Relaxed structures: P-3m1 MgCl2(0001) on I41/amd NbBO4(100)

6 cells of MgCl2(0001) on 2 of NbBO4(100), with [1-100] along [010]; the film is strained by +1.1% and −0.7% in the plane and −0.2% along its normal. The learned potential PET-MAD placed the film on the substrate, for up to three pairs of terminations. DFT then relaxed up to 6 Å on each side of the interface, with the rest of the substrate held and the rest of the film rigid, and the same atoms of each slab alone.

The interface (24 B, 48 Cl, 24 Mg, 24 Nb and 96 O atoms), relaxed in r2SCAN+rVV10:
216
Lattice="0 6.2162 0 -10.9643 0 0 0 0 53.76" pbc="T T F"
O -5.769 0 6.589
O -0.287 0 6.589
O -6.566 3.107 6.59
O -1.083 3.107 6.59
O -7.841 1.085 7.539
O -2.359 1.085 7.539
O -9.975 2.02 7.539
O -4.492 2.02 7.539
O -9.976 4.192 7.537
O -4.494 4.192 7.537
O -7.841 5.128 7.537
O -2.359 5.128 7.537
B -5.503 3.105 7.558
B -0.021 3.105 7.558
B -6.832 6.214 7.559
B -1.349 6.214 7.559
Nb -8.135 3.107 7.712
Nb -2.653 3.107 7.712
Nb -9.681 6.213 7.712
Nb -4.199 6.213 7.712
O -6.385 3.106 8.817
O -0.903 3.106 8.817
O -5.949 6.214 8.815
O -0.467 6.214 8.815
O -8.618 3.109 9.672
O -3.136 3.109 9.672
O -9.196 6.215 9.672
O -3.714 6.215 9.672
Nb -5.493 0 10.79
Nb -0.011 0 10.79
O -7.276 1.111 10.798
O -1.794 1.111 10.798
O -10.539 1.996 10.799
O -5.057 1.996 10.799
B -9.589 3.107 10.794
Nb -6.841 3.108 10.79
B -4.107 3.107 10.794
Nb -1.359 3.108 10.79
O -10.54 4.22 10.799
O -5.058 4.22 10.799
O -7.276 5.104 10.799
O -1.794 5.104 10.799
B -8.228 6.215 10.794
B -2.746 6.215 10.794
O -9.182 0 11.901
O -3.699 0 11.901
O -8.635 3.108 11.901
O -3.153 3.108 11.901
O -5.894 0 12.787
O -0.412 0 12.787
O -6.44 3.108 12.787
O -0.958 3.108 12.787
Nb -9.594 0 13.898
B -6.853 0 13.898
Nb -4.112 0 13.898
B -1.371 0 13.898
O -7.811 1.111 13.898
O -2.329 1.111 13.898
O -10.006 1.997 13.898
O -4.524 1.997 13.898
Nb -8.223 3.108 13.898
B -5.482 3.108 13.898
Nb -2.741 3.108 13.898
B 0 3.108 13.898
O -10.006 4.219 13.898
O -4.524 4.219 13.898
O -7.811 5.105 13.898
O -2.329 5.105 13.898
O -5.894 0 15.009
O -0.412 0 15.009
O -6.44 3.108 15.009
O -0.958 3.108 15.009
O -9.182 0 15.895
O -3.699 0 15.895
O -8.635 3.108 15.895
O -3.153 3.108 15.895
B -8.223 0 17.006
Nb -5.482 0 17.006
B -2.741 0 17.006
Nb 0 0 17.006
O -7.265 1.111 17.006
O -1.783 1.111 17.006
O -10.552 1.997 17.006
O -5.07 1.997 17.006
B -9.594 3.108 17.006
Nb -6.853 3.108 17.006
B -4.112 3.108 17.006
Nb -1.371 3.108 17.006
O -10.552 4.219 17.006
O -5.07 4.219 17.006
O -7.265 5.105 17.006
O -1.783 5.105 17.006
O -9.182 0 18.117
O -3.699 0 18.117
O -8.635 3.108 18.117
O -3.153 3.108 18.117
O -5.894 0 19.003
O -0.412 0 19.003
O -6.44 3.108 19.003
O -0.958 3.108 19.003
Nb -9.582 0 20.113
B -6.848 0 20.108
Nb -4.099 0 20.113
B -1.366 0.001 20.108
O -7.8 1.113 20.108
O -2.317 1.113 20.108
O -10.017 1.995 20.108
O -4.536 1.996 20.108
Nb -8.236 3.108 20.113
B -5.487 3.108 20.109
Nb -2.753 3.108 20.113
B -0.005 3.108 20.108
O -10.018 4.221 20.108
O -4.535 4.221 20.108
O -7.8 5.103 20.108
O -2.317 5.104 20.108
O -0.391 0.002 21.233
O -6.463 3.11 21.233
O -0.98 3.107 21.233
O -5.873 6.215 21.233
O -3.64 0.002 22.086
O -8.695 3.107 22.087
O -3.213 3.111 22.086
O -9.122 6.215 22.087
Nb -5.406 0.003 23.195
Nb -6.93 3.106 23.195
Nb -1.448 3.111 23.195
Nb -10.888 6.214 23.195
B -2.758 0.005 23.331
B -9.577 3.104 23.332
B -4.095 3.114 23.33
B -8.241 6.212 23.332
O -7.227 1.081 23.364
O -1.744 1.087 23.369
O -10.591 2.023 23.371
O -5.109 2.029 23.362
O -10.591 4.189 23.364
O -5.109 4.195 23.37
O -7.226 5.131 23.371
O -1.744 5.137 23.363
O -3.826 0.012 24.296
O -8.508 3.098 24.298
O -3.027 3.12 24.296
O -9.309 6.207 24.298
Cl -9.848 1.614 26.932
Cl -6.164 1.582 26.872
Cl -2.491 1.569 26.944
Cl -7.969 4.722 26.931
Cl -4.362 4.677 26.944
Cl -0.689 4.691 26.872
Mg -8.001 2.635 28.262
Mg -4.334 2.614 28.279
Mg -0.686 2.613 28.315
Mg -9.816 5.743 28.262
Mg -6.167 5.721 28.315
Mg -2.519 5.722 28.279
Cl -7.993 0.569 29.645
Cl -9.824 3.677 29.645
Cl -0.68 0.519 29.658
Cl -4.347 0.55 29.657
Cl -6.172 3.628 29.658
Cl -2.506 3.659 29.657
Cl -7.992 2.658 32.753
Cl -4.337 2.658 32.753
Cl -0.682 2.658 32.753
Cl -9.819 5.766 32.753
Cl -6.165 5.766 32.753
Cl -2.51 5.766 32.753
Mg -7.992 0.586 34.116
Mg -4.337 0.586 34.116
Mg -0.682 0.586 34.116
Mg -9.819 3.694 34.116
Mg -6.165 3.694 34.116
Mg -2.51 3.694 34.116
Cl -9.819 1.622 35.48
Cl -6.165 1.622 35.48
Cl -2.51 1.622 35.48
Cl -7.992 4.73 35.48
Cl -4.337 4.73 35.48
Cl -0.682 4.73 35.48
Cl -7.992 2.658 38.586
Cl -4.337 2.658 38.586
Cl -0.682 2.658 38.586
Cl -9.819 5.766 38.586
Cl -6.165 5.766 38.586
Cl -2.51 5.766 38.586
Mg -7.992 0.586 39.949
Mg -4.337 0.586 39.949
Mg -0.682 0.586 39.949
Mg -9.819 3.694 39.949
Mg -6.165 3.694 39.949
Mg -2.51 3.694 39.949
Cl -9.819 1.622 41.313
Cl -6.165 1.622 41.313
Cl -2.51 1.622 41.313
Cl -7.992 4.73 41.313
Cl -4.337 4.73 41.313
Cl -0.682 4.73 41.313
Cl -7.997 2.638 44.405
Cl -4.343 2.638 44.405
Cl -0.688 2.638 44.405
Cl -9.825 5.747 44.405
Cl -6.17 5.747 44.405
Cl -2.515 5.747 44.405
Mg -7.999 0.563 45.767
Mg -4.344 0.563 45.767
Mg -0.69 0.563 45.767
Mg -9.827 3.671 45.767
Mg -6.172 3.671 45.767
Mg -2.517 3.671 45.767
Cl -9.823 1.596 47.143
Cl -6.169 1.596 47.143
Cl -2.514 1.596 47.143
Cl -7.996 4.704 47.143
Cl -4.341 4.704 47.143
Cl -0.686 4.704 47.143

The strained slab of P-3m1 MgCl2(0001) alone (48 Cl and 24 Mg atoms), relaxed in r2SCAN+rVV10:
72
Lattice="0 6.2162 0 -10.9643 0 0 0 0 33.6" pbc="T T F"
Cl -9.821 1.595 6.672
Cl -6.168 1.595 6.671
Cl -2.511 1.598 6.671
Cl -7.991 4.704 6.67
Cl -4.338 4.704 6.67
Cl -0.684 4.704 6.673
Mg -7.994 2.631 8.044
Mg -4.341 2.631 8.044
Mg -0.684 2.631 8.045
Mg -9.82 5.737 8.043
Mg -6.165 5.739 8.044
Mg -2.512 5.74 8.043
Cl -7.992 0.552 9.406
Cl -4.337 0.553 9.407
Cl -0.682 0.552 9.404
Cl -9.82 3.66 9.409
Cl -6.166 3.662 9.408
Cl -2.512 3.662 9.406
Cl -7.988 2.664 12.54
Cl -4.334 2.664 12.54
Cl -0.679 2.664 12.54
Cl -9.816 5.772 12.54
Cl -6.161 5.772 12.54
Cl -2.506 5.772 12.54
Mg -7.988 0.592 13.904
Mg -4.334 0.592 13.904
Mg -0.679 0.592 13.904
Mg -9.816 3.7 13.904
Mg -6.161 3.7 13.904
Mg -2.506 3.7 13.904
Cl -9.816 1.628 15.267
Cl -6.161 1.628 15.267
Cl -2.506 1.628 15.267
Cl -7.988 4.736 15.267
Cl -4.334 4.736 15.267
Cl -0.679 4.736 15.267
Cl -7.988 2.664 18.373
Cl -4.334 2.664 18.373
Cl -0.679 2.664 18.373
Cl -9.816 5.772 18.373
Cl -6.161 5.772 18.373
Cl -2.506 5.772 18.373
Mg -7.988 0.592 19.737
Mg -4.334 0.592 19.737
Mg -0.679 0.592 19.737
Mg -9.816 3.7 19.737
Mg -6.161 3.7 19.737
Mg -2.506 3.7 19.737
Cl -9.816 1.628 21.1
Cl -6.161 1.628 21.1
Cl -2.506 1.628 21.1
Cl -7.988 4.736 21.1
Cl -4.334 4.736 21.1
Cl -0.679 4.736 21.1
Cl -7.994 2.644 24.192
Cl -4.339 2.644 24.192
Cl -0.684 2.644 24.192
Cl -9.821 5.752 24.192
Cl -6.166 5.752 24.192
Cl -2.511 5.752 24.192
Mg -7.995 0.568 25.555
Mg -4.341 0.568 25.555
Mg -0.686 0.568 25.555
Mg -9.823 3.676 25.555
Mg -6.168 3.676 25.555
Mg -2.513 3.676 25.555
Cl -9.82 1.602 26.93
Cl -6.165 1.602 26.93
Cl -2.51 1.602 26.93
Cl -7.992 4.71 26.93
Cl -4.338 4.71 26.93
Cl -0.683 4.71 26.93
